Relaxed structures: P63/mmc InSe(0001) on I-42d AgGaSe2(110)

7 cells of InSe(0001) on 2 of AgGaSe2(110), with [1-100] along [1-11]; the film is strained by −0.7% and −5.0% in the plane and +1.8% along its normal. The learned potential PET-MAD placed the film on the substrate, for up to three pairs of terminations. DFT then relaxed up to 6 Å on each side of the interface, with the rest of the substrate held and the rest of the film rigid, and the same atoms of each slab alone.

The interface (22 Ag, 22 Ga, 42 In and 86 Se atoms), relaxed in r2SCAN+rVV10:
172
Lattice="6.9204 0 0 3.4195 13.3908 0 0 0 61.44" pbc="T T F"
Se 2.889 6.029 6.843
Se 8.059 12.725 6.843
Se 6.92 2.494 7.504
Se 5.17 9.19 7.504
Ag 2.323 3.78 7.949
Ag 7.493 10.475 7.949
Ga 6.448 0.194 7.96
Ga 4.698 6.889 7.96
Ag 2.001 6.541 9.259
Ag 7.171 13.237 9.259
Se 6.27 5.834 9.408
Se 4.52 12.53 9.408
Ga 6.018 3.424 9.518
Ga 4.267 10.119 9.518
Se 3.772 2.532 9.707
Se 8.942 9.227 9.707
Se 7.193 2.64 11.502
Se 5.442 9.336 11.502
Ag 6.903 0.014 11.648
Ga 2.578 3.336 11.637
Ag 5.152 6.709 11.648
Ga 7.748 10.031 11.637
Se 2.694 5.754 11.729
Se 7.864 12.449 11.729
Se 3.589 2.408 13.618
Se 8.759 9.103 13.618
Ga 3.46 0 13.748
Ag 6.045 3.348 13.748
Ga 1.71 6.695 13.748
Ag 4.295 10.043 13.748
Se 6.333 5.961 13.878
Se 4.583 12.657 13.878
Se 2.873 5.961 15.732
Se 8.043 12.657 15.732
Ga 0 0 15.862
Ag 2.585 3.348 15.862
Ga 5.17 6.695 15.862
Ag 7.755 10.043 15.862
Se 7.05 2.408 15.992
Se 5.299 9.103 15.992
Se 6.174 5.755 17.847
Se 4.424 12.451 17.847
Ag 3.46 0 17.977
Ga 6.045 3.348 17.977
Ag 1.71 6.695 17.977
Ga 4.295 10.043 17.977
Se 3.748 2.614 18.107
Se 8.918 9.309 18.107
Se 7.209 2.614 19.962
Se 5.458 9.309 19.962
Ag 0 0 20.092
Ga 2.585 3.348 20.092
Ag 5.17 6.695 20.092
Ga 7.755 10.043 20.092
Se 2.714 5.755 20.222
Se 7.884 12.451 20.222
Se 3.589 2.408 22.077
Se 8.759 9.103 22.077
Ga 3.46 0 22.207
Ag 6.045 3.348 22.207
Ga 1.71 6.695 22.207
Ag 4.295 10.043 22.207
Se 6.333 5.961 22.337
Se 4.583 12.657 22.337
Se 2.879 5.973 24.207
Se 8.041 12.678 24.218
Ga 0.012 0.004 24.317
Ag 2.562 3.347 24.317
Ga 5.183 6.716 24.308
Ag 7.755 10.058 24.324
Se 7.017 2.41 24.452
Se 5.285 9.119 24.457
Se 6.233 5.749 26.246
Se 4.479 12.443 26.27
Ga 5.955 3.349 26.422
Se 3.692 2.474 26.55
Se 8.903 9.14 26.528
Ga 4.239 10.036 26.45
Ag 1.923 6.399 26.665
Ag 7.084 13.119 26.677
Ga 2.274 3.76 27.96
Ag 4.72 6.87 28.042
Ga 7.487 10.402 27.953
Ag 6.456 0.199 28.058
Se 7.075 2.749 28.452
Se 5.37 9.408 28.474
Se 7.842 12.387 29.042
Se 2.665 5.739 29.056
Se 4.097 8.146 31.943
Se 4.113 11.992 31.912
Se 4.149 0.546 32.011
Se 0.685 2.411 31.984
Se 4.148 4.319 31.975
Se 7.552 6.241 31.964
Se 7.568 10.057 31.953
In 1.865 0.491 33.302
In 5.348 2.443 33.333
In 1.869 4.343 33.285
In 5.3 6.254 33.302
In 8.756 8.148 33.29
In 5.285 10.074 33.262
In 8.774 11.982 33.264
In 1.872 0.504 36.075
In 5.332 2.422 36.089
In 1.862 4.335 36.067
In 5.313 6.247 36.075
In 8.771 8.158 36.071
In 5.303 10.073 36.059
In 8.761 11.983 36.059
Se 4.141 0.504 37.398
Se 0.675 2.417 37.398
Se 4.13 4.33 37.398
Se 7.584 6.243 37.398
Se 4.118 8.156 37.398
Se 7.572 10.069 37.398
Se 4.106 11.982 37.398
Se 1.88 0.508 40.56
Se 5.334 2.421 40.56
Se 1.868 4.334 40.56
Se 5.322 6.246 40.56
Se 8.777 8.159 40.56
Se 5.311 10.072 40.56
Se 8.765 11.985 40.56
In 4.15 0.505 41.89
In 0.684 2.418 41.89
In 4.138 4.331 41.89
In 7.592 6.244 41.89
In 4.126 8.157 41.89
In 7.581 10.07 41.89
In 4.115 11.983 41.89
In 4.154 0.504 44.676
In 0.688 2.417 44.676
In 4.143 4.33 44.676
In 7.597 6.243 44.676
In 4.131 8.156 44.676
In 7.585 10.069 44.676
In 4.12 11.982 44.676
Se 1.885 0.507 46.005
Se 5.339 2.42 46.005
Se 1.873 4.333 46.005
Se 5.327 6.245 46.005
Se 8.782 8.158 46.005
Se 5.316 10.072 46.005
Se 8.77 11.985 46.005
Se 4.143 0.502 49.17
Se 0.677 2.415 49.17
Se 4.132 4.328 49.17
Se 7.586 6.241 49.17
Se 4.12 8.154 49.17
Se 7.574 10.067 49.17
Se 4.108 11.98 49.17
In 1.873 0.505 50.497
In 5.328 2.418 50.497
In 1.862 4.331 50.497
In 5.316 6.244 50.497
In 8.771 8.157 50.497
In 5.305 10.07 50.497
In 8.759 11.983 50.497
In 1.862 0.507 53.279
In 5.316 2.42 53.279
In 1.85 4.333 53.279
In 5.305 6.246 53.279
In 8.759 8.159 53.279
In 5.293 10.072 53.279
In 8.747 11.985 53.279
Se 4.13 0.505 54.608
Se 0.663 2.418 54.608
Se 4.118 4.331 54.608
Se 7.572 6.244 54.608
Se 4.106 8.157 54.608
Se 7.561 10.07 54.608
Se 4.095 11.983 54.608

The strained slab of P63/mmc InSe(0001) alone (42 In and 42 Se atoms), relaxed in r2SCAN+rVV10:
84
Lattice="6.9204 0 0 3.4195 13.3908 0 0 0 35.84" pbc="T T F"
Se 4.138 0.501 6.597
Se 0.672 2.414 6.597
Se 4.127 4.327 6.597
Se 7.581 6.24 6.597
Se 4.115 8.153 6.597
Se 7.569 10.066 6.597
Se 4.103 11.978 6.597
In 1.87 0.503 7.926
In 5.324 2.416 7.926
In 1.858 4.329 7.926
In 5.313 6.242 7.926
In 8.767 8.155 7.926
In 5.301 10.068 7.926
In 8.755 11.981 7.926
In 1.876 0.507 10.706
In 5.33 2.42 10.706
In 1.864 4.333 10.706
In 5.318 6.246 10.706
In 8.773 8.159 10.706
In 5.307 10.072 10.706
In 8.761 11.985 10.706
Se 4.143 0.504 12.033
Se 0.677 2.417 12.033
Se 4.132 4.33 12.033
Se 7.586 6.243 12.033
Se 4.12 8.156 12.033
Se 7.574 10.069 12.033
Se 4.108 11.982 12.033
Se 1.882 0.508 15.195
Se 5.336 2.421 15.195
Se 1.87 4.334 15.195
Se 5.325 6.247 15.195
Se 8.779 8.16 15.195
Se 5.313 10.073 15.195
Se 8.767 11.986 15.195
In 4.152 0.505 16.525
In 0.686 2.418 16.525
In 4.14 4.331 16.525
In 7.595 6.244 16.525
In 4.129 8.157 16.525
In 7.583 10.07 16.525
In 4.117 11.983 16.525
In 4.157 0.504 19.311
In 0.691 2.417 19.311
In 4.145 4.33 19.311
In 7.599 6.243 19.311
In 4.133 8.156 19.311
In 7.588 10.069 19.311
In 4.122 11.982 19.311
Se 1.887 0.507 20.64
Se 5.341 2.42 20.64
Se 1.875 4.333 20.64
Se 5.33 6.246 20.64
Se 8.784 8.159 20.64
Se 5.318 10.072 20.64
Se 8.772 11.985 20.64
Se 4.145 0.502 23.804
Se 0.679 2.415 23.804
Se 4.134 4.328 23.804
Se 7.588 6.241 23.804
Se 4.122 8.154 23.804
Se 7.577 10.067 23.804
Se 4.111 11.98 23.804
In 1.876 0.505 25.132
In 5.33 2.418 25.132
In 1.864 4.331 25.132
In 5.318 6.244 25.132
In 8.773 8.157 25.132
In 5.307 10.07 25.132
In 8.761 11.983 25.132
In 1.864 0.507 27.914
In 5.318 2.42 27.914
In 1.852 4.333 27.914
In 5.307 6.246 27.914
In 8.761 8.159 27.914
In 5.295 10.072 27.914
In 8.75 11.985 27.914
Se 4.132 0.505 29.243
Se 0.666 2.418 29.243
Se 4.12 4.331 29.243
Se 7.574 6.244 29.243
Se 4.109 8.157 29.243
Se 7.563 10.07 29.243
Se 4.097 11.983 29.243
